Relaxed structures from a DFT study of the reaction Hf* + 2 BBr3(g) → [2 B in Hf's place, with 2 Br adsorbed]* + HfBr4(g) at a top Hf atom (originally bonded to 5 O) on bare amorphous HfO2

They can include metastable forms and reference structures, such as a clean host or a free molecule. Learned potentials proposed many of the starting structures, and made any amorphous part.

A slab (B2Br2H6Hf27O59), relaxed in r2SCAN+rVV10 with the first 49 atoms held:
96
Lattice="11.0452 0 0 -0.3012 10.8186 0 0 0 30" pbc="T T F"
H 3.936 6.808 6
O 4.147 7.473 6.655
H 0.503 1.544 7.021
H 2.618 3.776 7.005
O 1.034 0.885 7.479
O 1.971 3.436 7.627
H 6.892 8.544 7.691
O 1.544 9.102 7.87
O 9.528 8.735 8.066
Hf 3.057 7.979 8.209
H 4.377 10.627 8.22
O 2.018 6.307 8.3
O 4.565 9.685 8.312
O 6.901 8.257 8.61
Hf -0.088 9.996 8.559
O 10.165 4.413 8.75
Hf 2.333 1.742 8.914
O 4.261 1.958 8.916
Hf 1.026 4.792 8.981
H 6.879 6.044 8.958
O 9.872 0.572 9.287
O 6.962 5.309 9.578
O 7.571 2.533 9.751
Hf 8.725 8.243 9.782
O 1.72 0.124 9.932
Hf 5.617 9.168 10.042
O 1.548 3.061 10.13
Hf 8.717 4.309 10.109
O 3.958 7.954 10.117
Hf 5.618 2.347 10.356
O 9.403 6.454 10.389
O 10.53 9.066 10.431
O 5.564 0.263 10.567
Hf 8.797 1.012 10.78
O 7.66 9.826 10.836
O 0.983 5.385 10.872
O 5.046 4.194 10.951
O 6.887 7.56 10.973
O 9.74 2.813 11.216
Hf 6.206 5.764 11.69
O 1.466 8.172 11.661
Hf 0.733 10.249 11.7
Hf -0.152 6.857 11.828
Hf 0.517 3.438 11.92
O 7.726 4.499 11.956
O 4.279 2.079 12.061
O 6.846 1.814 12.203
Hf 3.387 7.977 12.179
O 5.192 9.052 12.168
O 10.021 0.156 12.208
O 1.041 1.486 12.356
O 4.202 6.134 12.396
O 2.862 10.149 12.628
Hf 5.179 0.321 12.74
O 10.36 5.098 12.692
Hf 4.011 3.976 12.799
O 9.396 8.099 12.784
Hf 7.336 8.698 12.777
O 2.05 4.06 13.131
O 6.802 6.812 13.442
Hf 7.613 3.143 13.513
O 6.674 10.478 13.504
O 5.824 4.219 13.68
O 0.457 9.891 13.714
Hf 10.769 1.035 13.938
O 0.444 6.961 13.963
O 8.899 1.692 14.143
O -0.045 3.115 14.215
O 2.66 7.923 14.171
O 4.504 0.066 14.74
O 8.39 4.67 14.743
Hf 10.323 5.211 14.703
B 1.418 7.649 14.687
Hf 9.999 8.622 14.73
Hf 2.347 10.026 14.715
O 7.932 8.803 14.819
O 3.72 3.629 14.931
O 1.637 1.099 15.027
O 6.661 2.113 15.041
Hf 7.918 0.167 15.191
Hf 1.751 3.416 15.244
Hf 7.325 6.47 15.352
O 9.663 10.548 15.391
O 9.371 6.845 15.602
O 0.983 8.456 15.691
Hf 5.486 3.476 15.865
O 0.848 4.978 15.881
Br 5.184 7.982 16.22
B 2.094 1.145 16.411
O 6.379 5.132 16.416
O 2.802 0.013 16.703
O 6.923 0.034 16.813
Hf 4.997 0.241 17.02
O 1.886 2.324 16.977
O 4.917 2.151 17.187
Br 4.434 10.225 19.354

A slab (B2Br2H6Hf27O59), relaxed in r2SCAN+rVV10 with the first 49 atoms held:
96
Lattice="11.0452 0 0 -0.3012 10.8186 0 0 0 30" pbc="T T F"
H 3.936 6.808 6
O 4.147 7.473 6.655
H 0.503 1.544 7.021
H 2.618 3.776 7.005
O 1.034 0.885 7.479
O 1.971 3.436 7.627
H 6.892 8.544 7.691
O 1.544 9.102 7.87
O 9.528 8.735 8.066
Hf 3.057 7.979 8.209
H 4.377 10.627 8.22
O 2.018 6.307 8.3
O 4.565 9.685 8.312
O 6.901 8.257 8.61
Hf -0.088 9.996 8.559
O 10.165 4.413 8.75
Hf 2.333 1.742 8.914
O 4.261 1.958 8.916
Hf 1.026 4.792 8.981
H 6.879 6.044 8.958
O 9.872 0.572 9.287
O 6.962 5.309 9.578
O 7.571 2.533 9.751
Hf 8.725 8.243 9.782
O 1.72 0.124 9.932
Hf 5.617 9.168 10.042
O 1.548 3.061 10.13
Hf 8.717 4.309 10.109
O 3.958 7.954 10.117
Hf 5.618 2.347 10.356
O 9.403 6.454 10.389
O 10.53 9.066 10.431
O 5.564 0.263 10.567
Hf 8.797 1.012 10.78
O 7.66 9.826 10.836
O 0.983 5.385 10.872
O 5.046 4.194 10.951
O 6.887 7.56 10.973
O 9.74 2.813 11.216
Hf 6.206 5.764 11.69
O 1.466 8.172 11.661
Hf 0.733 10.249 11.7
Hf -0.152 6.857 11.828
Hf 0.517 3.438 11.92
O 7.726 4.499 11.956
O 4.279 2.079 12.061
O 6.846 1.814 12.203
Hf 3.387 7.977 12.179
O 5.192 9.052 12.168
O 10.036 0.153 12.202
O 1.047 1.489 12.374
O 4.21 6.124 12.399
O 2.88 10.118 12.638
Hf 5.14 0.324 12.739
O 10.358 5.085 12.684
Hf 4.016 3.976 12.796
O 9.372 8.1 12.807
Hf 7.319 8.706 12.788
O 2.055 4.054 13.122
O 6.745 6.828 13.438
Hf 7.633 3.125 13.494
O 6.649 10.468 13.56
O 5.844 4.204 13.674
O 0.473 9.892 13.739
O 0.431 6.948 13.934
Hf 10.787 1.013 13.953
O 8.908 1.676 14.123
O 2.621 7.899 14.122
O -0.036 3.113 14.238
O 4.447 0.314 14.657
O 8.408 4.707 14.731
Hf 10.389 5.21 14.695
B 1.397 7.65 14.666
Hf 10.006 8.63 14.745
Hf 2.475 10.021 14.798
O 3.743 3.657 14.924
O 7.863 8.692 14.884
O 1.616 1.07 15.099
O 6.761 2.209 15.133
Hf 7.862 0.218 15.231
Hf 1.78 3.411 15.238
Hf 7.454 6.449 15.263
O 9.589 10.526 15.387
O 9.461 6.827 15.628
O 0.949 8.419 15.689
Hf 5.513 3.582 15.852
O 0.917 5 15.857
O 6.264 5.373 16.352
Br 4.375 8.542 16.391
B 2.082 1.195 16.462
O 2.839 0.119 16.802
O 6.843 0.059 16.846
O 1.863 2.389 16.999
O 4.927 2.306 17.197
Hf 4.959 0.365 17.269
Br 4.601 10.732 19.704

A slab (B2Br2H6Hf27O59), relaxed in r2SCAN+rVV10 with the first 49 atoms held:
96
Lattice="11.0452 0 0 -0.3012 10.8186 0 0 0 30" pbc="T T F"
H 3.936 6.808 6
O 4.147 7.473 6.655
H 0.503 1.544 7.021
H 2.618 3.776 7.005
O 1.034 0.885 7.479
O 1.971 3.436 7.627
H 6.892 8.544 7.691
O 1.544 9.102 7.87
O 9.528 8.735 8.066
Hf 3.057 7.979 8.209
H 4.377 10.627 8.22
O 2.018 6.307 8.3
O 4.565 9.685 8.312
O 6.901 8.257 8.61
Hf -0.088 9.996 8.559
O 10.165 4.413 8.75
Hf 2.333 1.742 8.914
O 4.261 1.958 8.916
Hf 1.026 4.792 8.981
H 6.879 6.044 8.958
O 9.872 0.572 9.287
O 6.962 5.309 9.578
O 7.571 2.533 9.751
Hf 8.725 8.243 9.782
O 1.72 0.124 9.932
Hf 5.617 9.168 10.042
O 1.548 3.061 10.13
Hf 8.717 4.309 10.109
O 3.958 7.954 10.117
Hf 5.618 2.347 10.356
O 9.403 6.454 10.389
O 10.53 9.066 10.431
O 5.564 0.263 10.567
Hf 8.797 1.012 10.78
O 7.66 9.826 10.836
O 0.983 5.385 10.872
O 5.046 4.194 10.951
O 6.887 7.56 10.973
O 9.74 2.813 11.216
Hf 6.206 5.764 11.69
O 1.466 8.172 11.661
Hf 0.733 10.249 11.7
Hf -0.152 6.857 11.828
Hf 0.517 3.438 11.92
O 7.726 4.499 11.956
O 4.279 2.079 12.061
O 6.846 1.814 12.203
Hf 3.387 7.977 12.179
O 5.192 9.052 12.168
O 9.968 0.171 12.268
O 1.033 1.469 12.364
O 4.193 6.143 12.366
O 10.339 5.089 12.641
O 2.88 10.131 12.639
Hf 5.179 0.332 12.673
Hf 3.962 3.958 12.79
O 9.393 8.093 12.811
Hf 7.334 8.731 12.758
O 2.016 4.185 13.145
O 6.737 6.899 13.427
Hf 7.449 3.126 13.601
O 6.649 10.475 13.582
O 5.766 4.385 13.693
O 0.489 9.887 13.719
Hf 10.769 1.061 13.969
O 0.473 6.919 13.973
O 2.654 7.928 14.13
O -0.024 3.103 14.158
O 8.811 1.705 14.304
O 4.41 0.425 14.545
O 3.728 3.212 14.732
O 8.318 4.711 14.72
Hf 10.278 5.188 14.665
B 1.447 7.634 14.683
Hf 10.081 8.613 14.73
Hf 2.443 10.041 14.766
O 7.927 8.749 14.881
O 1.57 1.019 15.118
O 6.326 2.256 15.112
Hf 8.008 0.058 15.243
Hf 7.46 6.528 15.249
Hf 1.772 3.543 15.29
O 9.709 10.505 15.42
O 9.449 6.851 15.605
O 1.002 8.44 15.693
Hf 5.247 3.947 15.905
O 0.497 4.824 16.031
Br 4.588 8.829 16.294
Hf 5.154 0.894 16.409
B 2.131 1.247 16.418
O 6.345 5.544 16.431
Br 3.225 5.584 16.462
O 3.054 0.29 16.718
O 6.969 0.254 16.835
O 1.839 2.418 16.964
O 4.939 2.612 17.287

A slab (B2Br2H6Hf27O59), relaxed in r2SCAN+rVV10 with the first 49 atoms held:
96
Lattice="11.0452 0 0 -0.3012 10.8186 0 0 0 30" pbc="T T F"
H 3.936 6.808 6
O 4.147 7.473 6.655
H 0.503 1.544 7.021
H 2.618 3.776 7.005
O 1.034 0.885 7.479
O 1.971 3.436 7.627
H 6.892 8.544 7.691
O 1.544 9.102 7.87
O 9.528 8.735 8.066
Hf 3.057 7.979 8.209
H 4.377 10.627 8.22
O 2.018 6.307 8.3
O 4.565 9.685 8.312
O 6.901 8.257 8.61
Hf -0.088 9.996 8.559
O 10.165 4.413 8.75
Hf 2.333 1.742 8.914
O 4.261 1.958 8.916
Hf 1.026 4.792 8.981
H 6.879 6.044 8.958
O 9.872 0.572 9.287
O 6.962 5.309 9.578
O 7.571 2.533 9.751
Hf 8.725 8.243 9.782
O 1.72 0.124 9.932
Hf 5.617 9.168 10.042
O 1.548 3.061 10.13
Hf 8.717 4.309 10.109
O 3.958 7.954 10.117
Hf 5.618 2.347 10.356
O 9.403 6.454 10.389
O 10.53 9.066 10.431
O 5.564 0.263 10.567
Hf 8.797 1.012 10.78
O 7.66 9.826 10.836
O 0.983 5.385 10.872
O 5.046 4.194 10.951
O 6.887 7.56 10.973
O 9.74 2.813 11.216
Hf 6.206 5.764 11.69
O 1.466 8.172 11.661
Hf 0.733 10.249 11.7
Hf -0.152 6.857 11.828
Hf 0.517 3.438 11.92
O 7.726 4.499 11.956
O 4.279 2.079 12.061
O 6.846 1.814 12.203
Hf 3.387 7.977 12.179
O 5.192 9.052 12.168
O 9.983 0.142 12.244
O 1.01 1.462 12.328
O 4.184 6.128 12.427
O 2.838 10.209 12.503
Hf 5.117 0.285 12.647
Hf 4.02 3.948 12.802
O 10.354 5.157 12.77
O 9.455 8.08 12.804
Hf 7.355 8.701 12.766
O 2.062 4.017 13.143
O 6.888 6.792 13.347
Hf 7.534 3.097 13.556
O 6.616 10.451 13.559
O 5.783 4.247 13.743
O 0.491 9.855 13.797
Hf 10.753 1.005 13.975
O -0.075 3.107 14.004
O 0.707 6.952 14.116
O 8.832 1.681 14.223
O 3.406 8.467 14.249
O 4.398 0.577 14.533
O 8.229 4.654 14.728
Hf 10.155 5.08 14.768
Hf 10.064 8.563 14.769
O 7.899 8.722 14.846
Hf 2.373 10.26 14.816
O 3.666 3.54 14.939
B 1.627 6.302 14.955
B 3.943 7.412 15.006
O 1.586 1.232 15.056
Hf 1.712 3.228 15.083
Hf 7.917 0.081 15.217
O 6.535 2.127 15.223
O 2.964 6.439 15.239
Hf 7.182 6.549 15.312
O 5.223 7.336 15.341
O 9.605 10.478 15.351
O 9.333 6.77 15.538
O 1.094 5.167 15.553
Hf 5.446 3.689 15.915
Hf 5.027 0.678 16.476
O 6.401 5.256 16.568
O 3.192 10.329 16.618
Br 0.76 8.649 16.747
O 6.454 10.624 16.745
Br 10.588 3.173 16.932
O 4.766 2.454 17.266

A slab (B2Br2H6Hf27O59), relaxed in r2SCAN+rVV10 with the first 49 atoms held:
96
Lattice="11.0452 0 0 -0.3012 10.8186 0 0 0 30" pbc="T T F"
H 3.936 6.808 6
O 4.147 7.473 6.655
H 0.503 1.544 7.021
H 2.618 3.776 7.005
O 1.034 0.885 7.479
O 1.971 3.436 7.627
H 6.892 8.544 7.691
O 1.544 9.102 7.87
O 9.528 8.735 8.066
Hf 3.057 7.979 8.209
H 4.377 10.627 8.22
O 2.018 6.307 8.3
O 4.565 9.685 8.312
O 6.901 8.257 8.61
Hf -0.088 9.996 8.559
O 10.165 4.413 8.75
Hf 2.333 1.742 8.914
O 4.261 1.958 8.916
Hf 1.026 4.792 8.981
H 6.879 6.044 8.958
O 9.872 0.572 9.287
O 6.962 5.309 9.578
O 7.571 2.533 9.751
Hf 8.725 8.243 9.782
O 1.72 0.124 9.932
Hf 5.617 9.168 10.042
O 1.548 3.061 10.13
Hf 8.717 4.309 10.109
O 3.958 7.954 10.117
Hf 5.618 2.347 10.356
O 9.403 6.454 10.389
O 10.53 9.066 10.431
O 5.564 0.263 10.567
Hf 8.797 1.012 10.78
O 7.66 9.826 10.836
O 0.983 5.385 10.872
O 5.046 4.194 10.951
O 6.887 7.56 10.973
O 9.74 2.813 11.216
Hf 6.206 5.764 11.69
O 1.466 8.172 11.661
Hf 0.733 10.249 11.7
Hf -0.152 6.857 11.828
Hf 0.517 3.438 11.92
O 7.726 4.499 11.956
O 4.279 2.079 12.061
O 6.846 1.814 12.203
Hf 3.387 7.977 12.179
O 5.192 9.052 12.168
O 9.951 0.176 12.27
O 1.025 1.468 12.365
O 4.191 6.152 12.372
O 2.835 10.161 12.603
Hf 5.218 0.337 12.67
O 10.353 5.105 12.663
Hf 3.952 3.946 12.792
O 9.429 8.097 12.788
Hf 7.357 8.722 12.753
O 2.009 4.186 13.154
O 6.809 6.869 13.427
Hf 7.445 3.156 13.613
O 6.687 10.482 13.551
O 5.74 4.373 13.706
O 0.462 9.907 13.71
Hf 10.73 1.068 13.961
O 0.502 6.947 14.011
O -0.044 3.093 14.136
O 2.702 7.984 14.179
O 8.781 1.703 14.317
O 4.488 0.163 14.575
O 3.7 3.124 14.709
O 8.313 4.684 14.715
Hf 10.232 5.195 14.686
B 1.476 7.663 14.711
Hf 10.079 8.613 14.72
Hf 2.353 10.077 14.683
O 8.005 8.807 14.806
O 1.564 1.048 15.117
O 6.272 2.205 15.083
Hf 8 0.046 15.245
Hf 1.742 3.491 15.278
Hf 7.357 6.615 15.341
O 9.716 10.526 15.432
O 9.392 6.871 15.597
O 1.035 8.5 15.701
Hf 5.215 3.935 15.899
O 0.459 4.761 16.039
Br 5.372 8.248 16.208
Hf 5.17 0.935 16.384
B 2.176 1.208 16.419
Br 3.203 5.568 16.396
O 6.457 5.333 16.46
O 3.089 0.203 16.66
O 6.921 0.229 16.841
O 1.933 2.375 16.983
O 4.928 2.609 17.295
